Relaxed structures from a DFT study of TaBr2 adsorbed on Al-terminated Al3Ta(110)

They can include metastable forms and reference structures, such as a clean host or a free molecule. Learned potentials proposed many of the starting structures, and made any amorphous part.

A slab (Al66Br2Ta19), relaxed in rev-vdW-DF2 with the first 48 atoms held:
87
Lattice="10.8783 0 0 -2.7196 12.8247 0 0 0 25" pbc="T T F"
Al 1.36 2.138 6
Al 4.079 2.138 6
Al 6.799 2.138 6
Al 9.518 2.138 6
Al -1.36 6.412 6
Al 1.36 6.412 6
Al 4.079 6.412 6
Al 6.799 6.412 6
Al -1.36 10.687 6
Al 1.36 10.687 6
Al 4.079 10.687 6
Al 6.799 10.687 6
Al 0 0 7.36
Ta 2.72 0 7.36
Al 5.439 0 7.36
Ta 8.159 0 7.36
Ta 0 4.275 7.36
Al 2.72 4.275 7.36
Ta 5.439 4.275 7.36
Al 8.159 4.275 7.36
Al 0 8.55 7.36
Ta 2.72 8.55 7.36
Al 5.439 8.55 7.36
Ta 8.159 8.55 7.36
Al 1.36 2.138 8.72
Al 4.079 2.138 8.72
Al 6.799 2.138 8.72
Al 9.518 2.138 8.72
Al -1.36 6.412 8.72
Al 1.36 6.412 8.72
Al 4.079 6.412 8.72
Al 6.799 6.412 8.72
Al -1.36 10.687 8.72
Al 1.36 10.687 8.72
Al 4.079 10.687 8.72
Al 6.799 10.687 8.72
Ta 0 0 10.079
Al 2.72 0 10.079
Ta 5.439 0 10.079
Al 8.159 0 10.079
Al 0 4.275 10.079
Ta 2.72 4.275 10.079
Al 5.439 4.275 10.079
Ta 8.159 4.275 10.079
Ta 0 8.55 10.079
Al 2.72 8.55 10.079
Ta 5.439 8.55 10.079
Al 8.159 8.55 10.079
Al 1.359 2.144 11.432
Al 4.08 2.143 11.435
Al 6.801 2.139 11.408
Al 9.517 2.138 11.409
Al -1.361 6.415 11.415
Al 1.36 6.412 11.415
Al 4.08 6.41 11.415
Al 6.799 6.412 11.416
Al -1.361 10.681 11.435
Al 1.36 10.681 11.432
Al 4.081 10.686 11.409
Al 6.797 10.686 11.408
Ta 2.719 0 12.704
Ta 8.159 0 12.782
Ta -0.001 4.267 12.798
Ta 5.441 4.26 12.796
Ta 2.72 8.557 12.798
Ta 8.157 8.565 12.796
Al -0.001 0.002 12.971
Al 2.72 4.266 12.995
Al 8.158 4.278 13.004
Al 5.44 8.546 13.004
Al -0.001 8.559 12.995
Al 2.721 12.823 12.971
Al 6.813 2.136 14.056
Al 9.505 2.138 14.056
Al 1.359 2.163 14.147
Al 1.36 6.412 14.06
Al 4.083 6.411 14.059
Al 6.799 6.412 14.056
Al 9.515 6.414 14.059
Al 1.361 10.662 14.147
Al 4.093 10.686 14.056
Al 6.785 10.688 14.056
Al 4.079 2.16 14.15
Al -1.36 10.665 14.151
Ta 2.719 0 15.389
Br 0.713 0.029 16.897
Br 2.006 12.798 16.897

A slab (Al66Br2Ta19), relaxed in rev-vdW-DF2 with the first 48 atoms held:
87
Lattice="10.8783 0 0 -2.7196 12.8247 0 0 0 25" pbc="T T F"
Al 1.36 2.138 6
Al 4.079 2.138 6
Al 6.799 2.138 6
Al 9.518 2.138 6
Al -1.36 6.412 6
Al 1.36 6.412 6
Al 4.079 6.412 6
Al 6.799 6.412 6
Al -1.36 10.687 6
Al 1.36 10.687 6
Al 4.079 10.687 6
Al 6.799 10.687 6
Al 0 0 7.36
Ta 2.72 0 7.36
Al 5.439 0 7.36
Ta 8.159 0 7.36
Ta 0 4.275 7.36
Al 2.72 4.275 7.36
Ta 5.439 4.275 7.36
Al 8.159 4.275 7.36
Al 0 8.55 7.36
Ta 2.72 8.55 7.36
Al 5.439 8.55 7.36
Ta 8.159 8.55 7.36
Al 1.36 2.138 8.72
Al 4.079 2.138 8.72
Al 6.799 2.138 8.72
Al 9.518 2.138 8.72
Al -1.36 6.412 8.72
Al 1.36 6.412 8.72
Al 4.079 6.412 8.72
Al 6.799 6.412 8.72
Al -1.36 10.687 8.72
Al 1.36 10.687 8.72
Al 4.079 10.687 8.72
Al 6.799 10.687 8.72
Ta 0 0 10.079
Al 2.72 0 10.079
Ta 5.439 0 10.079
Al 8.159 0 10.079
Al 0 4.275 10.079
Ta 2.72 4.275 10.079
Al 5.439 4.275 10.079
Ta 8.159 4.275 10.079
Ta 0 8.55 10.079
Al 2.72 8.55 10.079
Ta 5.439 8.55 10.079
Al 8.159 8.55 10.079
Al 1.361 2.135 11.415
Al 4.079 2.137 11.416
Al 6.798 2.139 11.415
Al 9.518 2.137 11.415
Al -1.359 6.406 11.432
Al 1.361 6.412 11.409
Al 4.077 6.411 11.408
Al 6.798 6.406 11.435
Al -1.359 10.693 11.434
Al 1.361 10.688 11.408
Al 4.077 10.688 11.409
Al 6.798 10.693 11.432
Ta 8.159 8.55 12.704
Ta 0.001 4.282 12.798
Ta 5.437 4.29 12.796
Ta 2.719 8.55 12.782
Ta 0.002 12.81 12.796
Ta 5.439 12.817 12.799
Al 5.439 0.004 13.004
Al 2.72 4.271 13.004
Al 8.158 4.284 12.995
Al 0.001 8.547 12.972
Al 5.438 8.551 12.972
Al -2.719 12.816 12.995
Al 1.363 2.136 14.059
Al 4.079 2.137 14.056
Al 6.796 2.139 14.059
Al 9.519 2.138 14.06
Al 1.373 6.411 14.056
Al 4.065 6.413 14.056
Al 9.52 6.387 14.149
Al -1.359 10.711 14.15
Al 1.374 10.686 14.055
Al 4.066 10.688 14.056
Al 6.798 10.713 14.147
Al 6.799 6.39 14.151
Ta 8.16 8.549 15.388
Br -0.711 8.528 16.895
Br 6.155 8.578 16.898

A slab (Al66Br2Ta19), relaxed in rev-vdW-DF2 with the first 48 atoms held:
87
Lattice="10.8783 0 0 -2.7196 12.8247 0 0 0 25" pbc="T T F"
Al 1.36 2.138 6
Al 4.079 2.138 6
Al 6.799 2.138 6
Al 9.518 2.138 6
Al -1.36 6.412 6
Al 1.36 6.412 6
Al 4.079 6.412 6
Al 6.799 6.412 6
Al -1.36 10.687 6
Al 1.36 10.687 6
Al 4.079 10.687 6
Al 6.799 10.687 6
Al 0 0 7.36
Ta 2.72 0 7.36
Al 5.439 0 7.36
Ta 8.159 0 7.36
Ta 0 4.275 7.36
Al 2.72 4.275 7.36
Ta 5.439 4.275 7.36
Al 8.159 4.275 7.36
Al 0 8.55 7.36
Ta 2.72 8.55 7.36
Al 5.439 8.55 7.36
Ta 8.159 8.55 7.36
Al 1.36 2.138 8.72
Al 4.079 2.138 8.72
Al 6.799 2.138 8.72
Al 9.518 2.138 8.72
Al -1.36 6.412 8.72
Al 1.36 6.412 8.72
Al 4.079 6.412 8.72
Al 6.799 6.412 8.72
Al -1.36 10.687 8.72
Al 1.36 10.687 8.72
Al 4.079 10.687 8.72
Al 6.799 10.687 8.72
Ta 0 0 10.079
Al 2.72 0 10.079
Ta 5.439 0 10.079
Al 8.159 0 10.079
Al 0 4.275 10.079
Ta 2.72 4.275 10.079
Al 5.439 4.275 10.079
Ta 8.159 4.275 10.079
Ta 0 8.55 10.079
Al 2.72 8.55 10.079
Ta 5.439 8.55 10.079
Al 8.159 8.55 10.079
Al 1.359 2.144 11.431
Al 4.08 2.143 11.434
Al 6.801 2.139 11.407
Al 9.517 2.138 11.409
Al -1.361 6.415 11.415
Al 1.36 6.412 11.415
Al 4.08 6.41 11.415
Al 6.799 6.412 11.416
Al -1.361 10.681 11.435
Al 1.36 10.681 11.432
Al 4.081 10.686 11.409
Al 6.797 10.686 11.408
Ta 2.719 0.001 12.704
Ta 8.158 -0.001 12.781
Ta -0.001 4.267 12.799
Ta 5.441 4.259 12.796
Ta 2.72 8.557 12.798
Ta 8.156 8.565 12.796
Al 10.876 0.001 12.972
Al 2.72 4.267 12.995
Al 8.158 4.278 13.005
Al 5.439 8.546 13.005
Al -0.001 8.559 12.995
Al 2.721 12.822 12.971
Al 6.813 2.135 14.055
Al 9.504 2.137 14.056
Al 1.357 2.163 14.145
Al 4.079 2.16 14.147
Al 1.359 6.413 14.06
Al 4.082 6.411 14.059
Al 6.798 6.412 14.056
Al 9.515 6.414 14.059
Al 1.36 10.662 14.148
Al 4.092 10.686 14.056
Al 6.784 10.688 14.056
Al -1.361 10.665 14.151
Ta 2.717 0 15.387
Br 0.71 0.039 16.895
Br 2.004 12.816 16.897

A slab (Al66Br2Ta19), relaxed in rev-vdW-DF2 with the first 48 atoms held:
87
Lattice="10.8783 0 0 -2.7196 12.8247 0 0 0 25" pbc="T T F"
Al 1.36 2.138 6
Al 4.079 2.138 6
Al 6.799 2.138 6
Al 9.518 2.138 6
Al -1.36 6.412 6
Al 1.36 6.412 6
Al 4.079 6.412 6
Al 6.799 6.412 6
Al -1.36 10.687 6
Al 1.36 10.687 6
Al 4.079 10.687 6
Al 6.799 10.687 6
Al 0 0 7.36
Ta 2.72 0 7.36
Al 5.439 0 7.36
Ta 8.159 0 7.36
Ta 0 4.275 7.36
Al 2.72 4.275 7.36
Ta 5.439 4.275 7.36
Al 8.159 4.275 7.36
Al 0 8.55 7.36
Ta 2.72 8.55 7.36
Al 5.439 8.55 7.36
Ta 8.159 8.55 7.36
Al 1.36 2.138 8.72
Al 4.079 2.138 8.72
Al 6.799 2.138 8.72
Al 9.518 2.138 8.72
Al -1.36 6.412 8.72
Al 1.36 6.412 8.72
Al 4.079 6.412 8.72
Al 6.799 6.412 8.72
Al -1.36 10.687 8.72
Al 1.36 10.687 8.72
Al 4.079 10.687 8.72
Al 6.799 10.687 8.72
Ta 0 0 10.079
Al 2.72 0 10.079
Ta 5.439 0 10.079
Al 8.159 0 10.079
Al 0 4.275 10.079
Ta 2.72 4.275 10.079
Al 5.439 4.275 10.079
Ta 8.159 4.275 10.079
Ta 0 8.55 10.079
Al 2.72 8.55 10.079
Ta 5.439 8.55 10.079
Al 8.159 8.55 10.079
Al 1.359 2.14 11.415
Al 4.079 2.137 11.415
Al 6.8 2.135 11.415
Al 9.518 2.137 11.416
Al 1.359 6.407 11.434
Al 4.08 6.406 11.432
Al 6.801 6.412 11.409
Al 9.517 6.411 11.408
Al -1.362 10.688 11.409
Al 1.359 10.693 11.432
Al 4.08 10.693 11.435
Al 6.801 10.688 11.408
Ta 2.719 8.55 12.704
Ta -0.002 4.29 12.796
Ta 5.44 4.282 12.798
Ta 8.159 8.55 12.782
Ta -0.001 12.817 12.798
Ta 5.441 12.809 12.796
Al -0.001 0.004 13.004
Al 2.719 4.284 12.995
Al 8.159 4.271 13.004
Al 5.44 8.548 12.971
Al -0.002 8.552 12.971
Al 2.72 12.816 12.995
Al 1.357 2.139 14.059
Al 4.079 2.137 14.06
Al 6.802 2.136 14.059
Al 9.518 2.137 14.056
Al 4.081 6.387 14.147
Al 6.812 6.411 14.056
Al 9.505 6.413 14.056
Al -1.373 10.688 14.056
Al 1.359 10.713 14.147
Al 6.813 10.686 14.056
Al 1.36 6.391 14.15
Al 4.08 10.71 14.151
Ta 2.721 8.551 15.389
Br 4.727 8.525 16.897
Br 0.715 8.583 16.897
